Relaxed structures from a DFT study of Si substituting for Ru at the metastable form of the coincidence interface of RuAl(110) with O-terminated α-quartz SiO2(0001)

They can include metastable forms and reference structures, such as a clean host or a free molecule. Learned potentials proposed many of the starting structures, and made any amorphous part.

A periodic cell (Al64Ru63Si), relaxed in r2SCAN:
128
Lattice="11.9321 0 0 0 11.9321 0 0 0 11.9321" pbc="T T T"
Ru 2.878 0 0.002
Ru 5.964 0 0
Ru 9.052 0 -0.001
Si 11.93 -0.001 0
Ru 11.93 2.877 0
Ru 2.981 2.983 0.001
Ru 5.965 2.979 0.001
Ru 8.948 2.984 -0.001
Ru 2.976 5.966 0.001
Ru 5.965 5.966 0
Ru 8.953 5.967 -0.001
Ru 11.931 5.966 0
Ru 2.981 8.948 0.001
Ru 8.947 8.949 -0.001
Ru 5.964 8.954 0
Ru 0 9.057 0.001
Al 4.467 1.486 1.485
Al 7.464 1.486 1.484
Al 1.482 4.466 1.484
Al 4.476 4.475 1.486
Al 7.455 4.477 1.486
Al 10.446 4.466 1.484
Al 1.482 7.466 1.484
Al 4.476 7.456 1.486
Al 7.455 7.456 1.486
Al 10.446 7.467 1.484
Al 4.467 10.447 1.485
Al 7.464 10.447 1.484
Al 1.562 1.565 1.564
Al 10.365 1.566 1.565
Al 1.563 10.367 1.565
Al 10.365 10.367 1.564
Ru 11.93 0.001 2.88
Ru 2.983 0.001 2.983
Ru 5.967 0 2.978
Ru 8.948 0 2.985
Ru 3.007 3.009 3.009
Ru 5.967 2.981 2.982
Ru 8.923 3.009 3.01
Ru 11.93 2.983 2.984
Ru 2.979 5.966 2.981
Ru 5.965 5.966 2.979
Ru 8.951 5.966 2.982
Ru 11.93 5.966 2.979
Ru 3.007 8.923 3.009
Ru 8.922 8.924 3.009
Ru 11.93 8.95 2.984
Ru 5.966 8.951 2.982
Al 1.483 1.485 4.469
Al 4.477 1.487 4.477
Al 7.454 1.487 4.479
Al 10.445 1.485 4.47
Al 1.484 4.476 4.478
Al 4.483 4.483 4.483
Al 7.447 4.484 4.485
Al 10.444 4.476 4.479
Al 4.483 7.449 4.484
Al 7.447 7.449 4.485
Al 1.485 7.456 4.478
Al 10.444 7.457 4.479
Al 1.483 10.447 4.469
Al 4.477 10.446 4.477
Al 7.454 10.446 4.479
Al 10.445 10.447 4.47
Ru 2.978 0 5.965
Ru 5.965 0 5.966
Ru 8.951 0 5.968
Ru 11.931 0 5.966
Ru 2.981 2.981 5.965
Ru 5.965 2.979 5.966
Ru 8.949 2.982 5.968
Ru 11.931 2.978 5.967
Ru 2.978 5.966 5.966
Ru 5.965 5.966 5.966
Ru 8.951 5.966 5.967
Ru 11.931 5.966 5.966
Ru 2.981 8.951 5.965
Ru 5.964 8.954 5.966
Ru 8.948 8.951 5.968
Ru 11.931 8.954 5.966
Al 4.482 4.483 7.449
Al 7.446 4.484 7.449
Al 4.482 7.449 7.448
Al 7.446 7.449 7.449
Al 1.484 1.485 7.463
Al 4.476 1.487 7.454
Al 7.452 1.487 7.456
Al 10.446 1.485 7.464
Al 1.485 4.476 7.454
Al 10.444 4.476 7.455
Al 1.485 7.457 7.454
Al 10.445 7.456 7.455
Al 1.484 10.447 7.463
Al 4.475 10.446 7.454
Al 7.452 10.446 7.456
Al 10.446 10.448 7.464
Ru 2.981 0.001 8.948
Ru 3.006 3.009 8.924
Ru 8.922 3.009 8.925
Ru 11.931 2.983 8.949
Ru -0.001 8.949 8.948
Ru 3.006 8.923 8.923
Ru 8.922 8.924 8.924
Ru 5.962 0 8.954
Ru 8.946 0 8.95
Ru 5.963 2.981 8.951
Ru 2.978 5.966 8.951
Ru 5.964 5.966 8.954
Ru 8.95 5.967 8.952
Ru 11.931 5.966 8.954
Ru 5.963 8.951 8.951
Ru 0 0 9.054
Al 4.465 1.486 10.449
Al 7.462 1.486 10.448
Al 1.564 1.565 10.37
Al 10.366 1.565 10.368
Al 1.483 4.466 10.449
Al 4.474 4.476 10.447
Al 7.453 4.476 10.447
Al 10.447 4.467 10.448
Al 1.483 7.466 10.449
Al 4.474 7.456 10.447
Al 7.453 7.457 10.447
Al 10.448 7.467 10.449
Al 1.565 10.367 10.368
Al 4.465 10.447 10.449
Al 7.462 10.446 10.448
Al 10.367 10.367 10.368

A periodic cell (Al66O72Ru65Si31), relaxed in r2SCAN with the first 38 atoms held:
234
Lattice="0 8.4365 0 -14.9137 0 0 -0.3775 -0.368 24.6038" pbc="T T T"
Si -12.149 1.539 21.187
Si -7.109 1.477 21.15
Si -4.589 5.694 21.161
Si -9.642 5.775 21.164
Si -2.191 1.655 21.312
Si -14.53 5.957 21.252
O -5.841 2.028 22.003
O -3.254 6.054 22.018
O -13.243 0.809 22.143
O -10.845 1.827 22.109
O -10.687 4.999 22.146
O -5.65 5.104 22.238
O -13.221 6.101 22.187
O -8.434 6.204 22.179
O -8.008 0.705 22.294
O -0.905 1.721 22.322
O -3.345 1.263 22.426
O -0.666 5.483 22.448
Al -5.066 1.272 23.49
Al -14.29 1.354 23.508
Al -2.251 5.518 23.451
Ru -9.938 3.483 23.61
Ru -6.444 3.463 23.625
Al -11.145 5.762 23.739
Ru -9.379 7.643 23.668
Ru -12.75 7.711 23.694
Ru -3.587 7.673 23.72
Al -10.987 1.09 23.755
Al -8.199 1.656 23.828
Ru -0.695 3.489 23.822
Al -8.128 5.328 23.751
Al -14.022 5.457 23.793
Ru -6.732 7.784 23.785
Al -2.129 1.328 23.922
Ru -3.637 3.45 23.909
Al -5.231 5.747 23.873
Ru -0.716 7.587 23.914
Ru -12.616 3.34 23.998
Ru -6.24 1.715 1.111
Ru -12.25 1.818 1.059
Ru -3.24 5.911 1.121
Ru -9.246 5.961 1.142
Ru -9.263 1.728 1.188
Ru -0.247 1.705 1.21
Ru -3.336 1.759 1.195
Al -7.764 3.845 1.168
Ru -12.221 5.928 1.183
Ru -6.297 5.967 1.185
Ru -0.345 6.008 1.153
Al -10.745 8.053 1.159
Al -4.752 8.055 1.207
Al -1.745 3.818 1.304
Al -13.818 3.895 1.333
Al -10.638 3.877 1.317
Al -4.844 3.866 1.26
Al -13.66 8.063 1.268
Al -7.78 8.068 1.262
Al -1.855 8.106 1.288
Al -13.695 1.732 3.329
Al -10.774 1.744 3.297
Al -7.733 1.716 3.289
Al -4.809 1.742 3.314
Al -1.801 1.728 3.313
Ru -3.29 3.834 3.335
Ru -12.234 3.851 3.348
Ru -6.298 3.854 3.315
Al -10.725 5.945 3.296
Al -4.745 5.945 3.269
Al -13.742 5.958 3.313
Al -7.792 5.971 3.294
Al -1.805 5.955 3.32
Ru -12.218 8.055 3.311
Ru -9.277 8.074 3.302
Ru -6.255 8.053 3.313
Ru -3.299 8.065 3.326
Ru -0.299 8.064 3.339
Ru -9.223 3.826 3.35
Ru -0.312 3.837 3.384
Ru -12.24 1.722 5.447
Ru -9.264 1.734 5.414
Ru -6.262 1.731 5.435
Ru -3.303 1.735 5.433
Ru -0.303 1.727 5.432
Al -4.78 3.841 5.418
Ru -12.232 5.944 5.418
Ru -9.262 5.938 5.417
Ru -3.283 5.948 5.433
Ru -0.324 5.946 5.434
Ru -6.257 5.952 5.371
Al -13.725 8.049 5.447
Al -10.755 8.055 5.424
Al -7.781 8.061 5.397
Al -4.752 8.059 5.421
Al -1.811 8.061 5.443
Al -13.711 3.838 5.471
Al -10.764 3.832 5.461
Al -7.751 3.835 5.453
Al -1.81 3.835 5.473
Al -7.718 5.963 7.428
Al -10.769 1.735 7.545
Al -7.763 1.72 7.493
Al -1.814 1.736 7.497
Al -13.756 5.95 7.484
Al -10.747 5.926 7.527
Al -4.789 5.951 7.485
Ru -9.288 8.042 7.514
Ru -6.24 8.076 7.465
Al -13.748 1.716 7.562
Al -4.76 1.738 7.617
Ru -12.252 3.836 7.622
Ru -9.236 3.838 7.576
Ru -6.258 3.827 7.561
Ru -3.319 3.842 7.55
Ru -0.294 3.831 7.56
Al -1.807 5.949 7.605
Ru -12.235 8.041 7.568
Ru -0.339 8.049 7.553
Ru -3.285 8.061 7.567
Si -7.716 3.871 9.413
Al -7.749 8.081 9.381
Al -1.814 3.954 9.503
Al -13.76 8.073 9.541
Al -10.648 3.814 9.649
Al -4.809 8.124 9.616
Ru -9.27 1.727 9.678
Al -13.784 3.753 9.716
Al -4.789 3.82 9.683
Ru -12.313 5.904 9.707
Ru -9.142 5.912 9.67
Ru -6.261 5.944 9.666
Ru -3.4 5.963 9.713
Al -10.813 8.041 9.668
Al -1.805 7.961 9.673
Ru -12.27 1.702 9.813
Ru -0.434 1.719 9.78
Ru -6.34 1.795 9.791
Ru -3.169 1.753 9.799
Ru -0.201 5.932 9.828
Ru -10.684 5.875 11.493
Ru -9.14 8.007 11.593
Ru -6.814 8.161 11.591
Al -7.839 2.346 11.679
Ru -12.017 3.741 11.702
Al -1.842 5.724 11.71
Al -13.896 1.264 11.844
Al -4.701 1.67 11.78
Ru -10.745 1.762 11.79
Al -1.307 2.692 11.841
Al -6.634 5.524 11.977
Al -13.498 6.355 12.074
O -7.332 4.086 12.704
O -2.157 4.088 12.7
O -4.969 0.216 12.805
O -14.379 8.117 12.78
O -4.48 2.87 13.027
O -13.488 4.733 12.96
O -10.297 0.282 13.094
O -8.935 2.372 13.118
O -14.787 2.461 13.078
O -12.003 6.755 13.056
O -1.727 6.756 13.095
O -6.523 6.669 13.321
Si -3.381 3.716 13.79
Si -0.732 7.759 13.817
Si -8.299 3.595 13.946
Si -13.97 3.586 13.993
Si -11.211 7.763 14.027
Si -5.754 7.926 14.022
O -1.588 0.59 14.379
O -4.078 5.02 14.428
O -9.364 4.673 14.485
O -6.826 0.512 14.677
O -12.249 0.267 14.83
O -12.794 2.833 14.839
O -2.647 2.901 14.976
O -14.905 4.385 15.039
O -10.214 7.048 15.087
O -14.941 7.06 15.1
O -7.386 3.08 15.174
O -4.795 7.395 15.201
Si -2.017 1.566 15.605
Si -12.222 1.597 15.738
Si -9.554 5.724 15.717
Si -4.373 5.93 15.732
Si -6.996 1.644 15.815
Si -14.565 5.721 15.897
O -10.715 1.866 16.274
O -12.997 5.793 16.274
O -0.691 1.942 16.439
O -8.102 5.98 16.371
O -3.09 0.946 16.646
O -5.597 1.835 16.585
O -3.003 6.097 16.556
O -5.552 5.313 16.664
O -8.185 1.184 16.795
O -10.544 5.155 16.869
O -13.154 1.311 17.025
O -0.494 5.605 17.258
Si -9.645 1.439 17.428
Si -6.972 5.503 17.436
Si -4.424 1.237 17.514
Si -11.996 5.482 17.508
Si -14.633 1.485 17.635
Si -2.023 5.65 17.744
O -4.88 -0.151 18.186
O -10.055 0.055 18.156
O -7.403 4.121 18.171
O -15.174 0.102 18.27
O -12.532 4.195 18.323
O -2.439 4.186 18.256
O -9.563 2.64 18.504
O -11.953 6.744 18.517
O -6.864 6.65 18.568
O -4.167 2.301 18.707
O -14.592 2.607 18.795
O -2.089 6.722 18.95
Si -8.486 3.578 19.262
Si -5.914 7.726 19.296
Si -11.023 7.834 19.272
Si -3.402 3.544 19.37
Si -13.548 3.651 19.454
Si -1.116 7.891 19.475
O -6.787 0.487 19.918
O -11.91 0.581 19.907
O -4.418 4.653 19.931
O -9.233 4.837 19.92
O -14.412 4.853 20.097
O -2.064 0.556 20.162
O -7.814 2.753 20.464
O -10.221 7.124 20.475
O -5.104 7.072 20.513
O -12.726 2.945 20.638
O -2.5 3.07 20.632
O -15.017 7.337 20.599

A periodic cell (Al66O72Ru65Si31), relaxed in r2SCAN with the first 38 atoms held:
234
Lattice="0 8.4365 0 -14.9137 0 0 -0.3775 -0.368 24.6038" pbc="T T T"
Si -12.149 1.539 21.187
Si -7.109 1.477 21.15
Si -4.589 5.694 21.161
Si -9.642 5.775 21.164
Si -2.191 1.655 21.312
Si -14.53 5.957 21.252
O -5.841 2.028 22.003
O -3.254 6.054 22.018
O -13.243 0.809 22.143
O -10.845 1.827 22.109
O -10.687 4.999 22.146
O -5.65 5.104 22.238
O -13.221 6.101 22.187
O -8.434 6.204 22.179
O -8.008 0.705 22.294
O -0.905 1.721 22.322
O -3.345 1.263 22.426
O -0.666 5.483 22.448
Al -5.066 1.272 23.49
Al -14.29 1.354 23.508
Al -2.251 5.518 23.451
Ru -9.938 3.483 23.61
Ru -6.444 3.463 23.625
Al -11.145 5.762 23.739
Ru -9.379 7.643 23.668
Ru -12.75 7.711 23.694
Ru -3.587 7.673 23.72
Al -10.987 1.09 23.755
Al -8.199 1.656 23.828
Ru -0.695 3.489 23.822
Al -8.128 5.328 23.751
Al -14.022 5.457 23.793
Ru -6.732 7.784 23.785
Al -2.129 1.328 23.922
Ru -3.637 3.45 23.909
Al -5.231 5.747 23.873
Ru -0.716 7.587 23.914
Ru -12.616 3.34 23.998
Ru -6.244 1.713 1.114
Ru -12.25 1.814 1.061
Ru -3.243 5.905 1.118
Ru -9.246 5.955 1.142
Ru -9.261 1.725 1.192
Ru -0.246 1.7 1.21
Ru -3.337 1.755 1.196
Al -7.765 3.841 1.173
Ru -12.219 5.924 1.183
Ru -6.299 5.963 1.186
Ru -0.345 6.004 1.15
Al -10.743 8.05 1.162
Al -4.756 8.053 1.206
Al -1.745 3.813 1.302
Al -13.818 3.89 1.333
Al -10.638 3.869 1.32
Al -4.847 3.86 1.26
Al -13.658 8.059 1.267
Al -7.782 8.063 1.264
Al -1.858 8.101 1.285
Al -13.691 1.72 3.334
Al -10.771 1.732 3.314
Al -7.74 1.705 3.308
Al -4.817 1.734 3.322
Al -1.8 1.718 3.316
Ru -12.236 3.837 3.348
Ru -6.301 3.843 3.316
Ru -3.291 3.824 3.331
Al -13.743 5.947 3.308
Al -10.721 5.933 3.303
Al -4.75 5.936 3.271
Al -1.806 5.947 3.307
Al -7.799 5.961 3.298
Ru -12.218 8.042 3.313
Ru -6.26 8.045 3.319
Ru -9.278 8.064 3.311
Ru -3.304 8.058 3.323
Ru -0.299 8.055 3.332
Ru -9.226 3.813 3.353
Ru -0.313 3.826 3.384
Ru -3.308 1.721 5.428
Ru -0.296 1.713 5.436
Al -4.776 3.831 5.407
Ru -12.236 5.926 5.412
Ru -9.26 5.91 5.437
Ru -6.267 5.933 5.375
Ru -3.276 5.938 5.417
Ru -0.332 5.93 5.421
Al -13.731 8.033 5.441
Al -10.76 8.038 5.425
Al -7.779 8.047 5.404
Al -4.76 8.049 5.421
Al -1.808 8.053 5.431
Ru -12.244 1.706 5.469
Ru -9.267 1.723 5.456
Ru -6.272 1.731 5.465
Al -13.71 3.821 5.476
Al -10.775 3.812 5.455
Al -7.754 3.82 5.46
Al -1.815 3.817 5.474
Al -4.776 5.946 7.433
Al -1.822 1.728 7.476
Al -13.781 5.929 7.457
Al -10.752 5.905 7.517
Al -7.699 5.936 7.46
Ru -9.3 8.007 7.519
Ru -6.232 8.061 7.485
Al -13.74 1.699 7.6
Al -10.787 1.696 7.59
Al -7.767 1.697 7.559
Al -4.757 1.714 7.615
Ru -12.239 3.832 7.639
Ru -9.231 3.799 7.597
Ru -6.255 3.809 7.584
Ru -3.338 3.828 7.554
Ru -0.294 3.808 7.564
Al -1.804 5.925 7.594
Ru -12.259 8.006 7.564
Ru -3.27 8.041 7.558
Ru -0.345 8.036 7.552
Al -7.752 8.051 9.368
Al -1.824 3.955 9.495
Al -13.789 8.045 9.548
Al -10.867 7.989 9.616
Al -4.732 8.144 9.613
Al -13.804 3.691 9.723
Al -4.823 3.747 9.708
Al -10.62 3.788 9.684
Ru -7.746 3.908 9.658
Ru -12.368 5.848 9.671
Ru -9.143 5.916 9.682
Ru -3.443 5.93 9.708
Ru -6.113 5.975 9.667
Al -1.808 7.91 9.675
Ru -9.321 1.651 9.762
Ru -6.308 1.69 9.813
Ru -3.153 1.747 9.799
Ru -0.502 1.7 9.781
Ru -0.191 5.893 9.85
Ru -12.309 1.644 9.888
Ru -10.763 5.85 11.447
Ru -9.081 7.911 11.51
Ru -6.766 8.093 11.553
Si -10.79 1.691 11.656
Al -7.861 2.369 11.698
Ru -12.104 3.666 11.708
Al -1.882 5.73 11.707
Al -14.01 1.227 11.819
Al -4.67 1.641 11.8
Al -1.325 2.726 11.846
Al -6.66 5.517 11.975
Al -13.531 6.336 12.076
O -2.176 4.101 12.712
O -4.933 0.179 12.795
O -10.493 0.455 12.824
O -7.26 4.093 12.782
O -14.423 8.113 12.795
O -13.443 4.734 12.998
O -12.009 6.792 13.001
O -14.805 2.475 13.075
O -4.459 2.834 13.051
O -1.788 6.774 13.086
O -8.854 2.341 13.195
O -6.528 6.672 13.327
Si -3.389 3.715 13.811
Si -0.787 7.762 13.819
Si -11.187 7.848 13.891
Si -13.969 3.577 14.003
Si -8.251 3.593 13.992
Si -5.75 7.931 14.017
O -1.623 0.606 14.376
O -4.1 5.017 14.432
O -9.334 4.69 14.472
O -6.792 0.553 14.664
O -12.2 0.285 14.787
O -12.805 2.827 14.861
O -10.082 7.152 14.861
O -2.643 2.925 15.007
O -14.92 4.385 15.028
O -15.003 7.057 15.101
O -4.8 7.401 15.206
O -7.366 3.115 15.257
Si -2.018 1.577 15.617
Si -9.527 5.823 15.621
Si -12.207 1.589 15.735
Si -4.387 5.934 15.733
Si -6.979 1.653 15.831
Si -14.599 5.722 15.89
O -10.706 1.869 16.275
O -13.034 5.823 16.261
O -8.096 6.053 16.338
O -0.672 1.932 16.427
O -5.588 1.828 16.618
O -3.016 6.094 16.557
O -3.076 0.954 16.67
O -5.566 5.325 16.666
O -8.177 1.16 16.79
O -10.562 5.323 16.767
O -13.142 1.257 17.007
O -0.511 5.592 17.258
Si -9.633 1.435 17.425
Si -6.994 5.532 17.415
Si -4.414 1.228 17.537
Si -12.003 5.536 17.471
Si -14.613 1.479 17.626
Si -2.038 5.647 17.746
O -7.433 4.151 18.147
O -4.867 -0.166 18.198
O -10.053 0.054 18.152
O -15.17 0.113 18.282
O -12.485 4.227 18.298
O -2.45 4.182 18.258
O -9.555 2.639 18.497
O -11.977 6.773 18.51
O -6.879 6.663 18.564
O -4.162 2.285 18.737
O -14.544 2.629 18.755
O -2.092 6.724 18.948
Si -8.484 3.584 19.255
Si -5.918 7.723 19.297
Si -11.024 7.839 19.269
Si -3.404 3.54 19.38
Si -13.507 3.672 19.429
Si -1.118 7.893 19.476
O -6.786 0.487 19.919
O -11.906 0.584 19.909
O -4.42 4.65 19.935
O -9.24 4.832 19.924
O -14.382 4.863 20.086
O -2.068 0.558 20.161
O -7.798 2.757 20.449
O -10.225 7.119 20.468
O -5.114 7.068 20.517
O -12.705 2.949 20.618
O -2.492 3.075 20.639
O -15.026 7.336 20.604

A periodic cell (Al66O72Ru65Si31), relaxed in r2SCAN with the first 38 atoms held:
234
Lattice="0 8.4365 0 -14.9137 0 0 -0.3775 -0.368 24.6038" pbc="T T T"
Si -12.149 1.539 21.187
Si -7.109 1.477 21.15
Si -4.589 5.694 21.161
Si -9.642 5.775 21.164
Si -2.191 1.655 21.312
Si -14.53 5.957 21.252
O -5.841 2.028 22.003
O -3.254 6.054 22.018
O -13.243 0.809 22.143
O -10.845 1.827 22.109
O -10.687 4.999 22.146
O -5.65 5.104 22.238
O -13.221 6.101 22.187
O -8.434 6.204 22.179
O -8.008 0.705 22.294
O -0.905 1.721 22.322
O -3.345 1.263 22.426
O -0.666 5.483 22.448
Al -5.066 1.272 23.49
Al -14.29 1.354 23.508
Al -2.251 5.518 23.451
Ru -9.938 3.483 23.61
Ru -6.444 3.463 23.625
Al -11.145 5.762 23.739
Ru -9.379 7.643 23.668
Ru -12.75 7.711 23.694
Ru -3.587 7.673 23.72
Al -10.987 1.09 23.755
Al -8.199 1.656 23.828
Ru -0.695 3.489 23.822
Al -8.128 5.328 23.751
Al -14.022 5.457 23.793
Ru -6.732 7.784 23.785
Al -2.129 1.328 23.922
Ru -3.637 3.45 23.909
Al -5.231 5.747 23.873
Ru -0.716 7.587 23.914
Ru -12.616 3.34 23.998
Ru -6.239 1.724 1.113
Ru -12.244 1.825 1.062
Ru -3.237 5.92 1.12
Ru -9.239 5.968 1.148
Ru -9.259 1.737 1.193
Ru -0.24 1.711 1.208
Ru -3.333 1.77 1.195
Al -7.761 3.85 1.175
Ru -12.214 5.937 1.184
Ru -6.298 5.976 1.188
Ru -0.342 6.021 1.151
Al -10.736 8.059 1.168
Al -4.754 8.063 1.211
Al -1.738 3.828 1.301
Al -13.816 3.905 1.329
Al -10.633 3.885 1.319
Al -4.841 3.876 1.26
Al -13.643 8.072 1.272
Al -7.78 8.077 1.27
Al -1.858 8.116 1.292
Al -13.681 1.744 3.334
Al -7.731 1.736 3.304
Al -1.783 1.742 3.309
Al -10.758 1.761 3.313
Al -4.813 1.761 3.32
Ru -9.218 3.842 3.349
Ru -3.279 3.849 3.327
Ru -12.232 3.863 3.341
Ru -6.289 3.872 3.31
Al -13.726 5.976 3.307
Al -10.714 5.958 3.308
Al -7.785 5.985 3.315
Al -4.744 5.962 3.276
Al -1.805 5.977 3.317
Ru -12.196 8.072 3.329
Ru -9.267 8.09 3.333
Ru -6.258 8.069 3.333
Ru -3.305 8.087 3.329
Ru -0.282 8.078 3.327
Ru -0.302 3.857 3.384
Ru -3.284 1.757 5.413
Ru -0.281 1.762 5.434
Al -10.786 3.861 5.428
Al -7.731 3.869 5.443
Al -4.759 3.87 5.394
Ru -12.224 5.982 5.424
Ru -9.252 5.952 5.45
Ru -6.241 5.98 5.4
Ru -3.278 5.988 5.43
Ru -0.309 5.967 5.418
Al -13.714 8.08 5.446
Al -7.777 8.087 5.445
Al -1.774 8.091 5.407
Ru -12.221 1.74 5.465
Ru -9.252 1.77 5.458
Ru -6.266 1.769 5.453
Al -13.685 3.863 5.478
Al -1.805 3.866 5.47
Al -10.71 8.08 5.489
Al -4.775 8.098 5.455
Al -1.8 1.787 7.484
Ru -9.255 3.852 7.539
Al -13.762 5.98 7.473
Al -10.754 5.98 7.528
Al -7.699 5.991 7.457
Al -4.752 6.015 7.522
Ru -3.222 8.091 7.517
Ru -0.319 8.086 7.543
Al -10.761 1.739 7.583
Al -7.745 1.744 7.553
Al -13.719 1.756 7.584
Al -4.732 1.774 7.563
Ru -12.213 3.877 7.648
Ru -6.231 3.88 7.555
Ru -3.317 3.9 7.55
Ru -0.275 3.863 7.561
Al -1.768 5.976 7.581
Ru -12.233 8.066 7.587
Ru -6.266 8.109 7.553
Ru -9.234 8.065 7.663
Al -4.701 8.261 9.441
Al -1.791 3.995 9.503
Al -13.767 8.114 9.545
Ru -7.796 3.984 9.553
Ru -9.271 1.705 9.733
Al -13.803 3.772 9.716
Al -10.575 3.838 9.699
Al -4.764 3.856 9.662
Ru -12.379 5.907 9.693
Ru -9.124 6.019 9.661
Ru -6.199 6.043 9.731
Al -1.767 8.013 9.668
Al -10.909 8.078 9.718
Ru -6.255 1.832 9.765
Ru -3.137 1.808 9.782
Ru -0.434 1.752 9.775
Ru -3.339 6.046 9.81
Al -7.623 8.157 9.754
Ru -12.258 1.761 9.877
Ru -0.209 5.961 9.875
Si -4.8 6.69 11.428
Ru -10.764 5.889 11.471
Al -7.711 2.593 11.621
Ru -9.354 7.929 11.591
Al -4.752 1.51 11.72
Ru -12.008 3.769 11.731
Al -13.945 1.242 11.838
Al -1.334 2.686 11.835
Al -1.909 5.713 11.795
Ru -10.649 1.858 11.872
Al -7.542 5.957 11.909
Al -13.55 6.363 12.102
O -7.48 4.284 12.648
O -4.954 8.072 12.564
O -2.243 4.014 12.716
O -14.426 8.114 12.791
O -13.498 4.729 12.981
O -12.048 6.801 13.044
O -8.782 2.331 13.072
O -14.797 2.463 13.07
O -4.383 2.472 13.135
O -10.296 0.347 13.197
O -1.733 6.705 13.2
O -7.035 6.745 13.419
Si -3.434 3.56 13.813
Si -8.301 3.632 13.917
Si -5.954 7.792 13.911
Si -0.745 7.754 13.863
Si -13.989 3.579 14.008
Si -11.235 7.772 14.043
O -1.606 0.593 14.395
O -6.618 0.727 14.429
O -4.227 4.852 14.379
O -9.448 4.578 14.533
O -12.816 2.811 14.839
O -12.295 0.236 14.868
O -14.922 4.386 15.046
O -2.634 2.917 15.059
O -7.314 3.164 15.113
O -10.262 6.996 15.084
O -14.918 7.081 15.135
O -4.978 7.25 15.084
Si -2.021 1.553 15.641
Si -12.235 1.582 15.749
Si -6.938 1.698 15.691
Si -9.592 5.681 15.723
Si -4.465 5.831 15.659
Si -14.584 5.718 15.913
O -10.717 1.846 16.245
O -13.024 5.77 16.313
O -8.135 5.944 16.369
O -3.07 6.052 16.448
O -0.687 1.92 16.46
O -8.179 1.154 16.584
O -5.602 1.837 16.574
O -3.102 0.908 16.656
O -5.582 5.254 16.682
O -10.563 5.136 16.9
O -13.144 1.327 17.058
O -0.558 5.61 17.242
Si -9.593 1.409 17.342
Si -6.999 5.489 17.437
Si -4.441 1.228 17.51
Si -12.006 5.484 17.536
Si -14.628 1.475 17.659
Si -2.103 5.663 17.68
O -10.002 0.044 18.119
O -4.909 -0.16 18.169
O -7.394 4.119 18.201
O -2.497 4.206 18.23
O -15.17 0.09 18.282
O -9.484 2.595 18.434
O -12.531 4.202 18.363
O -11.943 6.77 18.514
O -6.892 6.655 18.552
O -4.177 2.287 18.706
O -14.602 2.602 18.814
O -2.164 6.762 18.869
Si -10.984 7.851 19.25
Si -8.49 3.562 19.262
Si -5.932 7.718 19.287
Si -3.418 3.538 19.363
Si -13.559 3.645 19.473
Si -1.155 7.877 19.454
O -6.792 0.487 19.916
O -11.864 0.601 19.898
O -4.431 4.637 19.946
O -9.266 4.805 19.925
O -14.425 4.845 20.106
O -2.079 0.548 20.166
O -7.831 2.747 20.478
O -10.193 7.126 20.455
O -5.114 7.062 20.498
O -2.494 3.063 20.611
O -15.066 7.307 20.579
O -12.739 2.944 20.659
